Relaxed structures from a DFT study of the reaction Cl* + H* → HCl(g) (recombinative desorption) at neighbouring atoms of two dimers in one row (Ge-Cl and Ge-H) on otherwise H-covered Ge(001)-2×1, with one Sn atom as the first atom's partner in its dimer

They can include metastable forms and reference structures, such as a clean host or a free molecule. Learned potentials proposed many of the starting structures, and made any amorphous part.

A slab (ClGe111H47Sn), relaxed in r2SCAN+rVV10 with the first 64 atoms held:
160
Lattice="16.001 0 0 0 16.001 0 0 0 25" pbc="T T F"
H 2 0.829 6
H 6 0.829 6
H 10.001 0.829 6
H 14.001 0.829 6
H 2 3.171 6
H 6 3.171 6
H 10.001 3.171 6
H 14.001 3.171 6
H 2 4.829 6
H 6 4.829 6
H 10.001 4.829 6
H 14.001 4.829 6
H 2 7.171 6
H 6 7.171 6
H 10.001 7.171 6
H 14.001 7.171 6
H 2 8.83 6
H 6 8.83 6
H 10.001 8.83 6
H 14.001 8.83 6
H 2 11.172 6
H 6 11.172 6
H 10.001 11.172 6
H 14.001 11.172 6
H 2 12.83 6
H 6 12.83 6
H 10.001 12.83 6
H 14.001 12.83 6
H 2 15.172 6
H 6 15.172 6
H 10.001 15.172 6
H 14.001 15.172 6
Ge 2 2 7
Ge 6 2 7
Ge 10.001 2 7
Ge 14.001 2 7
Ge 2 6 7
Ge 6 6 7
Ge 10.001 6 7
Ge 14.001 6 7
Ge 2 10.001 7
Ge 6 10.001 7
Ge 10.001 10.001 7
Ge 14.001 10.001 7
Ge 2 14.001 7
Ge 6 14.001 7
Ge 10.001 14.001 7
Ge 14.001 14.001 7
Ge 0 2 8.414
Ge 4 2 8.414
Ge 8.001 2 8.414
Ge 12.001 2 8.414
Ge 0 6 8.414
Ge 4 6 8.414
Ge 8.001 6 8.414
Ge 12.001 6 8.414
Ge 0 10.001 8.414
Ge 4 10.001 8.414
Ge 8.001 10.001 8.414
Ge 12.001 10.001 8.414
Ge 0 14.001 8.414
Ge 4 14.001 8.414
Ge 8.001 14.001 8.414
Ge 12.001 14.001 8.414
Ge 4.03 0 9.822
Ge 7.965 0 9.819
Ge 12.032 0 9.822
Ge 15.97 0 9.821
Ge 4.028 3.998 9.818
Ge 7.97 4.002 9.824
Ge 12.028 4.001 9.825
Ge 15.973 3.998 9.819
Ge 4.032 8 9.822
Ge 7.974 8.001 9.829
Ge 12.035 8 9.825
Ge 15.968 8.001 9.826
Ge 4.028 12.003 9.818
Ge 7.97 12 9.824
Ge 12.028 11.999 9.825
Ge 15.973 12.003 9.819
Ge 1.999 0 11.149
Ge 9.996 0 11.141
Ge 2 4 11.149
Ge 2 12.001 11.149
Ge 9.999 4.009 11.16
Ge 2.001 8 11.15
Ge 10.008 8.001 11.162
Ge 9.999 11.992 11.16
Ge 5.998 0 11.319
Ge 14.003 0 11.318
Ge 5.994 3.994 11.311
Ge 14.006 3.993 11.312
Ge 6.001 8.001 11.321
Ge 13.999 8 11.329
Ge 5.994 12.007 11.311
Ge 14.006 12.008 11.311
Ge 1.999 2 12.512
Ge 9.996 1.997 12.508
Ge 2.003 6 12.512
Ge 10.011 6.009 12.54
Ge 2.004 10.001 12.512
Ge 10.011 9.992 12.541
Ge 1.999 14.001 12.512
Ge 9.996 14.004 12.507
Ge 5.996 1.999 12.78
Ge 14.002 1.997 12.781
Ge 5.986 5.989 12.77
Ge 14.016 5.984 12.776
Ge 5.986 10.012 12.77
Ge 14.016 10.017 12.776
Ge 5.996 14.002 12.78
Ge 14.002 14.003 12.781
Ge 0.118 2 14.073
Ge 3.881 2 14.072
Ge 8.114 1.998 14.068
Ge 11.88 1.977 14.062
Ge 11.917 5.929 14.082
Ge 0.125 5.998 14.072
Ge 3.881 5.999 14.075
Ge 8.092 5.972 14.066
Ge 0.125 10.003 14.072
Ge 3.881 10.001 14.075
Ge 8.092 10.03 14.067
Ge 11.917 10.072 14.082
Ge 0.118 14.001 14.073
Ge 3.88 14.001 14.072
Ge 8.114 14.004 14.068
Ge 11.879 14.023 14.062
Ge 0.753 0 15.333
Ge 3.248 0 15.333
Ge 8.747 0 15.332
Ge 11.241 0 15.332
Ge 0.755 3.999 15.335
Ge 3.25 3.999 15.336
Ge 8.751 3.988 15.341
Ge 11.246 3.952 15.334
Ge 0.758 8 15.33
Ge 3.255 8 15.338
Ge 8.63 8.001 15.328
Ge 0.756 12.002 15.335
Ge 3.25 12.002 15.336
Ge 8.75 12.014 15.341
Ge 11.246 12.049 15.334
Sn 11.304 8.001 15.55
H 0.216 -0.001 16.775
H 3.785 0.001 16.774
H 8.209 0 16.773
H 11.785 0 16.771
H 0.217 3.999 16.775
H 3.788 3.998 16.776
H 8.212 3.987 16.78
H 11.785 3.96 16.775
H 0.216 8 16.771
H 3.788 8.001 16.779
H 0.217 12 16.775
H 3.788 12.004 16.776
H 8.211 12.014 16.78
H 11.784 12.043 16.775
H 11.863 8.001 17.175
Cl 7.603 8.001 17.269

A slab (Ge111H46Sn), relaxed in r2SCAN+rVV10 with the first 64 atoms held:
158
Lattice="16.001 0 0 0 16.001 0 0 0 25" pbc="T T F"
H 2 0.829 6
H 6 0.829 6
H 10.001 0.829 6
H 14.001 0.829 6
H 2 3.171 6
H 6 3.171 6
H 10.001 3.171 6
H 14.001 3.171 6
H 2 4.829 6
H 6 4.829 6
H 10.001 4.829 6
H 14.001 4.829 6
H 2 7.171 6
H 6 7.171 6
H 10.001 7.171 6
H 14.001 7.171 6
H 2 8.83 6
H 6 8.83 6
H 10.001 8.83 6
H 14.001 8.83 6
H 2 11.172 6
H 6 11.172 6
H 10.001 11.172 6
H 14.001 11.172 6
H 2 12.83 6
H 6 12.83 6
H 10.001 12.83 6
H 14.001 12.83 6
H 2 15.172 6
H 6 15.172 6
H 10.001 15.172 6
H 14.001 15.172 6
Ge 2 2 7
Ge 6 2 7
Ge 10.001 2 7
Ge 14.001 2 7
Ge 2 6 7
Ge 6 6 7
Ge 10.001 6 7
Ge 14.001 6 7
Ge 2 10.001 7
Ge 6 10.001 7
Ge 10.001 10.001 7
Ge 14.001 10.001 7
Ge 2 14.001 7
Ge 6 14.001 7
Ge 10.001 14.001 7
Ge 14.001 14.001 7
Ge 0 2 8.414
Ge 4 2 8.414
Ge 8.001 2 8.414
Ge 12.001 2 8.414
Ge 0 6 8.414
Ge 4 6 8.414
Ge 8.001 6 8.414
Ge 12.001 6 8.414
Ge 0 10.001 8.414
Ge 4 10.001 8.414
Ge 8.001 10.001 8.414
Ge 12.001 10.001 8.414
Ge 0 14.001 8.414
Ge 4 14.001 8.414
Ge 8.001 14.001 8.414
Ge 12.001 14.001 8.414
Ge 4.036 -0.001 9.824
Ge 7.966 0 9.821
Ge 12.031 -0.001 9.825
Ge 15.971 0 9.821
Ge 4.025 3.998 9.813
Ge 7.967 4.001 9.819
Ge 12.034 4.003 9.824
Ge 15.976 3.997 9.814
Ge 4.035 8.003 9.821
Ge 7.977 8.003 9.829
Ge 12.045 8.003 9.824
Ge 15.972 8.002 9.824
Ge 4.026 12.005 9.816
Ge 7.962 11.996 9.83
Ge 12.018 11.99 9.841
Ge 15.97 12.005 9.816
Ge 2.002 -0.001 11.146
Ge 2.001 3.998 11.148
Ge 9.996 3.986 11.15
Ge 2.005 8.004 11.148
Ge 1.998 12.007 11.144
Ge 9.995 15.983 11.144
Ge 10.015 8.009 11.16
Ge 9.976 11.99 11.189
Ge 5.99 3.985 11.301
Ge 14.014 3.987 11.306
Ge 6.005 8.015 11.32
Ge 14.007 8.008 11.33
Ge 5.985 12.027 11.313
Ge 14.009 12.017 11.312
Ge 6.004 15.992 11.326
Ge 14.005 15.997 11.317
Ge 2.002 1.998 12.51
Ge 9.998 1.984 12.505
Ge 2.007 6 12.506
Ge 10.041 6.006 12.512
Ge 2.006 10.007 12.506
Ge 2.003 14.003 12.513
Ge 9.983 14 12.535
Ge 10.043 9.964 12.6
Ge 5.972 5.99 12.741
Ge 6 1.999 12.776
Ge 14.006 1.994 12.778
Ge 14.038 5.982 12.759
Ge 5.993 10.027 12.767
Ge 14.029 10.03 12.774
Ge 6.037 14.006 12.807
Ge 13.992 14.007 12.789
Ge 8.076 5.969 14.033
Ge 0.121 1.998 14.071
Ge 3.885 1.997 14.068
Ge 8.117 1.991 14.064
Ge 11.884 1.966 14.057
Ge 11.946 5.917 14.059
Ge 0.134 5.998 14.071
Ge 3.883 5.997 14.068
Ge 0.133 10.012 14.07
Ge 3.885 10.015 14.064
Ge 11.964 10.16 14.12
Ge 8.048 10.255 14.14
Ge 8.139 13.909 14.133
Ge 0.117 14.003 14.068
Ge 3.895 14.004 14.061
Ge 11.874 14.003 14.076
Ge 8.747 8.102 14.969
Ge 0.757 -0.001 15.332
Ge 0.759 3.997 15.332
Ge 3.254 3.996 15.329
Ge 8.776 3.994 15.319
Ge 11.269 3.953 15.32
Ge 0.762 8.005 15.323
Ge 3.26 8.008 15.319
Ge 0.762 12.01 15.335
Ge 3.256 12.012 15.331
Ge 3.252 15.997 15.329
Ge 8.735 15.981 15.317
Ge 11.232 15.995 15.326
Ge 11.159 12.082 15.395
Sn 11.381 8.022 15.487
Ge 8.61 12.07 15.787
H 11.904 12.071 16.748
H 0.221 0.002 16.774
H 3.789 0.003 16.771
H 8.225 0.032 16.769
H 11.782 0.015 16.762
H 0.223 4.003 16.774
H 3.792 4.003 16.771
H 8.225 4.033 16.755
H 11.793 3.977 16.765
H 0.233 8.001 16.768
H 3.793 8.004 16.762
H 0.223 12.001 16.775
H 3.796 12.004 16.771
H 11.713 7.943 17.172

A slab (Ge111H48Sn), relaxed in r2SCAN+rVV10 with the first 64 atoms held:
160
Lattice="16.001 0 0 0 16.001 0 0 0 25" pbc="T T F"
H 2 0.829 6
H 6 0.829 6
H 10.001 0.829 6
H 14.001 0.829 6
H 2 3.171 6
H 6 3.171 6
H 10.001 3.171 6
H 14.001 3.171 6
H 2 4.829 6
H 6 4.829 6
H 10.001 4.829 6
H 14.001 4.829 6
H 2 7.171 6
H 6 7.171 6
H 10.001 7.171 6
H 14.001 7.171 6
H 2 8.83 6
H 6 8.83 6
H 10.001 8.83 6
H 14.001 8.83 6
H 2 11.172 6
H 6 11.172 6
H 10.001 11.172 6
H 14.001 11.172 6
H 2 12.83 6
H 6 12.83 6
H 10.001 12.83 6
H 14.001 12.83 6
H 2 15.172 6
H 6 15.172 6
H 10.001 15.172 6
H 14.001 15.172 6
Ge 2 2 7
Ge 6 2 7
Ge 10.001 2 7
Ge 14.001 2 7
Ge 2 6 7
Ge 6 6 7
Ge 10.001 6 7
Ge 14.001 6 7
Ge 2 10.001 7
Ge 6 10.001 7
Ge 10.001 10.001 7
Ge 14.001 10.001 7
Ge 2 14.001 7
Ge 6 14.001 7
Ge 10.001 14.001 7
Ge 14.001 14.001 7
Ge 0 2 8.414
Ge 4 2 8.414
Ge 8.001 2 8.414
Ge 12.001 2 8.414
Ge 0 6 8.414
Ge 4 6 8.414
Ge 8.001 6 8.414
Ge 12.001 6 8.414
Ge 0 10.001 8.414
Ge 4 10.001 8.414
Ge 8.001 10.001 8.414
Ge 12.001 10.001 8.414
Ge 0 14.001 8.414
Ge 4 14.001 8.414
Ge 8.001 14.001 8.414
Ge 12.001 14.001 8.414
Ge 4.03 0 9.821
Ge 7.965 0 9.819
Ge 12.032 0 9.821
Ge 15.97 0 9.821
Ge 4.03 3.999 9.82
Ge 7.971 4.001 9.823
Ge 12.028 4.001 9.825
Ge 15.972 3.998 9.819
Ge 4.034 8 9.823
Ge 7.975 8.001 9.829
Ge 12.033 8 9.825
Ge 15.968 8.001 9.825
Ge 4.03 12.002 9.82
Ge 7.971 12 9.823
Ge 12.028 12 9.825
Ge 15.972 12.003 9.819
Ge 1.999 0 11.148
Ge 9.996 0 11.14
Ge 2 4 11.148
Ge 2.001 8 11.148
Ge 2 12.001 11.148
Ge 9.998 4.01 11.16
Ge 10.008 8.001 11.163
Ge 9.998 11.991 11.16
Ge 5.998 0 11.318
Ge 14.003 0 11.317
Ge 5.998 3.997 11.314
Ge 14.005 3.994 11.312
Ge 6.002 8.001 11.322
Ge 13.998 8 11.327
Ge 5.998 12.004 11.314
Ge 14.005 12.007 11.312
Ge 1.999 2 12.511
Ge 9.996 1.997 12.506
Ge 2.002 6 12.51
Ge 10.007 6.007 12.539
Ge 2.002 10.001 12.51
Ge 10.007 9.994 12.539
Ge 1.999 14.001 12.511
Ge 9.996 14.004 12.506
Ge 5.998 1.999 12.779
Ge 14.002 1.997 12.779
Ge 5.998 5.993 12.777
Ge 14.012 5.986 12.775
Ge 5.998 10.008 12.777
Ge 14.012 10.014 12.775
Ge 5.998 14.002 12.779
Ge 14.001 14.004 12.779
Ge 0.117 2 14.071
Ge 3.881 2 14.07
Ge 8.115 1.997 14.066
Ge 11.88 1.978 14.061
Ge 11.911 5.934 14.077
Ge 0.122 5.998 14.07
Ge 3.883 5.998 14.069
Ge 8.104 5.998 14.079
Ge 0.122 10.004 14.07
Ge 3.883 10.002 14.069
Ge 8.104 10.004 14.079
Ge 11.911 10.067 14.078
Ge 0.117 14.001 14.071
Ge 3.881 14.001 14.07
Ge 8.115 14.004 14.066
Ge 11.88 14.023 14.061
Ge 0.752 0 15.332
Ge 3.248 0 15.331
Ge 8.748 0 15.331
Ge 11.242 0 15.33
Ge 0.754 3.999 15.333
Ge 3.249 3.999 15.332
Ge 8.751 3.992 15.332
Ge 11.247 3.954 15.328
Ge 0.753 8.001 15.328
Ge 3.249 8.001 15.328
Ge 0.754 12.002 15.333
Ge 3.249 12.002 15.332
Ge 8.751 12.009 15.332
Ge 11.247 12.047 15.329
Ge 8.607 8 15.389
Sn 11.271 8 15.542
H 0.217 -0.001 16.774
H 3.784 0.001 16.773
H 8.211 -0.001 16.772
H 11.785 0.001 16.769
H 0.217 4 16.774
H 3.786 3.999 16.773
H 8.22 3.983 16.776
H 11.785 3.962 16.77
H 0.218 8 16.771
H 3.783 8.001 16.771
H 7.923 8 16.767
H 0.217 12 16.774
H 3.786 12.003 16.773
H 8.22 12.017 16.776
H 11.785 12.041 16.77
H 11.876 8.001 17.152

A slab (Ge111H46Sn), relaxed in r2SCAN+rVV10 with the first 64 atoms held:
158
Lattice="16.001 0 0 0 16.001 0 0 0 25" pbc="T T F"
H 2 0.829 6
H 6 0.829 6
H 10.001 0.829 6
H 14.001 0.829 6
H 2 3.171 6
H 6 3.171 6
H 10.001 3.171 6
H 14.001 3.171 6
H 2 4.829 6
H 6 4.829 6
H 10.001 4.829 6
H 14.001 4.829 6
H 2 7.171 6
H 6 7.171 6
H 10.001 7.171 6
H 14.001 7.171 6
H 2 8.83 6
H 6 8.83 6
H 10.001 8.83 6
H 14.001 8.83 6
H 2 11.172 6
H 6 11.172 6
H 10.001 11.172 6
H 14.001 11.172 6
H 2 12.83 6
H 6 12.83 6
H 10.001 12.83 6
H 14.001 12.83 6
H 2 15.172 6
H 6 15.172 6
H 10.001 15.172 6
H 14.001 15.172 6
Ge 2 2 7
Ge 6 2 7
Ge 10.001 2 7
Ge 14.001 2 7
Ge 2 6 7
Ge 6 6 7
Ge 10.001 6 7
Ge 14.001 6 7
Ge 2 10.001 7
Ge 6 10.001 7
Ge 10.001 10.001 7
Ge 14.001 10.001 7
Ge 2 14.001 7
Ge 6 14.001 7
Ge 10.001 14.001 7
Ge 14.001 14.001 7
Ge 0 2 8.414
Ge 4 2 8.414
Ge 8.001 2 8.414
Ge 12.001 2 8.414
Ge 0 6 8.414
Ge 4 6 8.414
Ge 8.001 6 8.414
Ge 12.001 6 8.414
Ge 0 10.001 8.414
Ge 4 10.001 8.414
Ge 8.001 10.001 8.414
Ge 12.001 10.001 8.414
Ge 0 14.001 8.414
Ge 4 14.001 8.414
Ge 8.001 14.001 8.414
Ge 12.001 14.001 8.414
Ge 4.025 0.001 9.815
Ge 7.962 0 9.815
Ge 12.039 -0.001 9.819
Ge 15.974 0.001 9.817
Ge 4.035 4 9.823
Ge 7.97 4.001 9.825
Ge 12.026 4.002 9.829
Ge 15.971 3.999 9.82
Ge 4.028 7.997 9.819
Ge 7.964 8.004 9.834
Ge 12.02 8.009 9.84
Ge 15.965 7.999 9.823
Ge 4.033 11.998 9.819
Ge 7.971 11.998 9.823
Ge 12.043 11.997 9.821
Ge 15.976 12.001 9.819
Ge 2 0.001 11.148
Ge 9.996 0.025 11.129
Ge 2.002 4 11.146
Ge 1.998 7.994 11.145
Ge 2.004 11.997 11.149
Ge 10.007 11.994 11.147
Ge 9.994 4.027 11.163
Ge 9.984 8.008 11.192
Ge 5.991 0.009 11.305
Ge 14.012 0.006 11.312
Ge 6.003 4.004 11.322
Ge 14.004 4 11.315
Ge 5.988 7.978 11.321
Ge 14 7.991 11.326
Ge 6.002 11.987 11.315
Ge 14.013 11.997 11.318
Ge 2.002 2.001 12.51
Ge 9.999 2.01 12.505
Ge 2.005 5.997 12.513
Ge 2.006 9.995 12.507
Ge 2.005 14 12.507
Ge 10.034 14.01 12.476
Ge 9.994 6.013 12.563
Ge 10.038 10.038 12.59
Ge 5.975 14.002 12.746
Ge 6 1.997 12.776
Ge 14.006 2 12.778
Ge 6.035 5.987 12.804
Ge 14 5.989 12.789
Ge 5.996 9.985 12.773
Ge 14.026 9.997 12.778
Ge 14.028 14.006 12.765
Ge 8.094 14.018 14.016
Ge 11.914 14.035 14.043
Ge 0.121 2.001 14.071
Ge 3.885 2.001 14.068
Ge 8.118 1.995 14.065
Ge 11.885 1.991 14.058
Ge 0.122 5.997 14.07
Ge 3.896 5.995 14.062
Ge 11.9 5.966 14.096
Ge 8.127 6.083 14.143
Ge 0.134 9.994 14.071
Ge 3.886 9.988 14.065
Ge 11.956 9.98 14.124
Ge 0.13 13.999 14.072
Ge 3.883 14 14.069
Ge 8.05 9.744 14.15
Ge 8.847 11.892 14.925
Ge 0.758 0 15.331
Ge 3.253 0.002 15.329
Ge 11.267 0.001 15.32
Ge 0.759 4 15.333
Ge 3.254 4.002 15.33
Ge 8.739 4.005 15.318
Ge 11.238 3.966 15.323
Ge 0.761 7.993 15.333
Ge 3.257 7.989 15.33
Ge 0.765 11.996 15.328
Ge 3.261 11.993 15.324
Ge 11.325 12.025 15.273
Ge 8.776 15.987 15.318
Sn 11.12 7.971 15.604
Ge 8.379 7.923 15.837
H 8.218 15.937 16.75
H 8.234 3.95 16.773
H 0.223 3.996 16.775
H 3.791 3.996 16.771
H 11.782 3.951 16.762
H 0.224 7.999 16.774
H 3.798 7.998 16.769
H 0.234 11.998 16.772
H 3.799 11.999 16.765
H 11.628 12.077 16.78
H 0.224 15.995 16.774
H 3.791 15.997 16.77
H 11.794 15.986 16.765
H 11.979 7.99 17.105
